Relaxed structures: ScPtPd2

Hydrostatic pressure was applied to ScPtPd2. The atoms and the lattice relaxed at each pressure.

ScPtPd2 (P4/mmm), relaxed in AM05 (VASP):
{"group": "P4/mmm", "cell": {"a": 3.952, "c": 3.92}, "sites": [["Pd", "2e", 0, 0.5, 0.5], ["Pt", "1c", 0.5, 0.5, 0], ["Sc", "1a", 0, 0, 0]]}

ScPtPd2 (P4/mmm), relaxed in r2SCAN+SOC (our DFT code):
{"group": "P4/mmm", "cell": {"a": 3.988, "c": 3.944}, "sites": [["Pd", "2e", 0, 0.5, 0.5], ["Pt", "1c", 0.5, 0.5, 0], ["Sc", "1a", 0, 0, 0]]}

ScPtPd2 (P4/mmm), relaxed in HISS (our DFT code):
{"group": "P4/mmm", "cell": {"a": 3.969, "c": 3.985}, "sites": [["Pd", "2e", 0, 0.5, 0.5], ["Pt", "1c", 0.5, 0.5, 0], ["Sc", "1a", 0, 0, 0]]}

ScPtPd2 (P4/mmm), relaxed in rev-vdW-DF2 (CP2K):
{"group": "P4/mmm", "cell": {"a": 3.988, "c": 3.971}, "sites": [["Pd", "2e", 0, 0.5, 0.5], ["Pt", "1c", 0.5, 0.5, 0], ["Sc", "1a", 0, 0, 0]]}

ScPtPd2 (P4/mmm), at 5 GPa, relaxed in r2SCAN (our DFT code):
{"group": "P4/mmm", "cell": {"a": 3.95, "c": 3.92}, "sites": [["Pd", "2e", 0, 0.5, 0.5], ["Pt", "1c", 0.5, 0.5, 0], ["Sc", "1a", 0, 0, 0]]}

ScPtPd2 (P4/mmm), at 5 GPa, relaxed in PBEsol (our DFT code):
{"group": "P4/mmm", "cell": {"a": 3.922, "c": 3.892}, "sites": [["Pd", "2e", 0, 0.5, 0.5], ["Pt", "1c", 0.5, 0.5, 0], ["Sc", "1a", 0, 0, 0]]}

ScPtPd2 (P4/mmm), at 5 GPa, relaxed in AM05 (VASP):
{"group": "P4/mmm", "cell": {"a": 3.919, "c": 3.887}, "sites": [["Pd", "2e", 0, 0.5, 0.5], ["Pt", "1c", 0.5, 0.5, 0], ["Sc", "1a", 0, 0, 0]]}

ScPtPd2 (P4/mmm), at 5 GPa, relaxed in mBEEF (VASP):
{"group": "P4/mmm", "cell": {"a": 3.934, "c": 3.891}, "sites": [["Pd", "2e", 0, 0.5, 0.5], ["Pt", "1c", 0.5, 0.5, 0], ["Sc", "1a", 0, 0, 0]]}

ScPtPd2 (P4/mmm), at 5 GPa, relaxed in r2SCAN+SOC (our DFT code):
{"group": "P4/mmm", "cell": {"a": 3.954, "c": 3.908}, "sites": [["Pd", "2e", 0, 0.5, 0.5], ["Pt", "1c", 0.5, 0.5, 0], ["Sc", "1a", 0, 0, 0]]}

ScPtPd2 (P4/mmm), at 5 GPa, relaxed in HSE06 (our DFT code):
{"group": "P4/mmm", "cell": {"a": 3.943, "c": 3.938}, "sites": [["Pd", "2e", 0, 0.5, 0.5], ["Pt", "1c", 0.5, 0.5, 0], ["Sc", "1a", 0, 0, 0]]}

ScPtPd2 (P4/mmm), at 10 GPa, relaxed in r2SCAN (our DFT code):
{"group": "P4/mmm", "cell": {"a": 3.92, "c": 3.888}, "sites": [["Pd", "2e", 0, 0.5, 0.5], ["Pt", "1c", 0.5, 0.5, 0], ["Sc", "1a", 0, 0, 0]]}

ScPtPd2 (P4/mmm), at 10 GPa, relaxed in PBEsol (our DFT code):
{"group": "P4/mmm", "cell": {"a": 3.892, "c": 3.864}, "sites": [["Pd", "2e", 0, 0.5, 0.5], ["Pt", "1c", 0.5, 0.5, 0], ["Sc", "1a", 0, 0, 0]]}

ScPtPd2 (P4/mmm), at 10 GPa, relaxed in AM05 (VASP):
{"group": "P4/mmm", "cell": {"a": 3.889, "c": 3.859}, "sites": [["Pd", "2e", 0, 0.5, 0.5], ["Pt", "1c", 0.5, 0.5, 0], ["Sc", "1a", 0, 0, 0]]}

ScPtPd2 (P4/mmm), at 10 GPa, relaxed in mBEEF (VASP):
{"group": "P4/mmm", "cell": {"a": 3.904, "c": 3.864}, "sites": [["Pd", "2e", 0, 0.5, 0.5], ["Pt", "1c", 0.5, 0.5, 0], ["Sc", "1a", 0, 0, 0]]}

ScPtPd2 (P4/mmm), at 10 GPa, relaxed in r2SCAN+SOC (our DFT code):
{"group": "P4/mmm", "cell": {"a": 3.923, "c": 3.878}, "sites": [["Pd", "2e", 0, 0.5, 0.5], ["Pt", "1c", 0.5, 0.5, 0], ["Sc", "1a", 0, 0, 0]]}

ScPtPd2 (P4/mmm), at 10 GPa, relaxed in HSE06 (our DFT code):
{"group": "P4/mmm", "cell": {"a": 3.914, "c": 3.902}, "sites": [["Pd", "2e", 0, 0.5, 0.5], ["Pt", "1c", 0.5, 0.5, 0], ["Sc", "1a", 0, 0, 0]]}

ScPtPd2 (P4/mmm), at 15 GPa, relaxed in r2SCAN (our DFT code):
{"group": "P4/mmm", "cell": {"a": 3.893, "c": 3.86}, "sites": [["Pd", "2e", 0, 0.5, 0.5], ["Pt", "1c", 0.5, 0.5, 0], ["Sc", "1a", 0, 0, 0]]}

ScPtPd2 (P4/mmm), at 15 GPa, relaxed in PBEsol (our DFT code):
{"group": "P4/mmm", "cell": {"a": 3.866, "c": 3.838}, "sites": [["Pd", "2e", 0, 0.5, 0.5], ["Pt", "1c", 0.5, 0.5, 0], ["Sc", "1a", 0, 0, 0]]}

ScPtPd2 (P4/mmm), at 15 GPa, relaxed in AM05 (VASP):
{"group": "P4/mmm", "cell": {"a": 3.862, "c": 3.833}, "sites": [["Pd", "2e", 0, 0.5, 0.5], ["Pt", "1c", 0.5, 0.5, 0], ["Sc", "1a", 0, 0, 0]]}

ScPtPd2 (P4/mmm), at 15 GPa, relaxed in mBEEF (VASP):
{"group": "P4/mmm", "cell": {"a": 3.878, "c": 3.839}, "sites": [["Pd", "2e", 0, 0.5, 0.5], ["Pt", "1c", 0.5, 0.5, 0], ["Sc", "1a", 0, 0, 0]]}

ScPtPd2 (P4/mmm), at 15 GPa, relaxed in r2SCAN+SOC (our DFT code):
{"group": "P4/mmm", "cell": {"a": 3.896, "c": 3.85}, "sites": [["Pd", "2e", 0, 0.5, 0.5], ["Pt", "1c", 0.5, 0.5, 0], ["Sc", "1a", 0, 0, 0]]}

ScPtPd2 (P4/mmm), at 15 GPa, relaxed in HISS (our DFT code):
{"group": "P4/mmm", "cell": {"a": 3.883, "c": 3.874}, "sites": [["Pd", "2e", 0, 0.5, 0.5], ["Pt", "1c", 0.5, 0.5, 0], ["Sc", "1a", 0, 0, 0]]}

ScPtPd2 (P4/mmm), at 15 GPa, relaxed in HSE06 (our DFT code):
{"group": "P4/mmm", "cell": {"a": 3.888, "c": 3.87}, "sites": [["Pd", "2e", 0, 0.5, 0.5], ["Pt", "1c", 0.5, 0.5, 0], ["Sc", "1a", 0, 0, 0]]}

ScPtPd2 (P4/mmm), at 15 GPa, relaxed in rev-vdW-DF2 (CP2K):
{"group": "P4/mmm", "cell": {"a": 3.896, "c": 3.875}, "sites": [["Pd", "2e", 0, 0.5, 0.5], ["Pt", "1c", 0.5, 0.5, 0], ["Sc", "1a", 0, 0, 0]]}
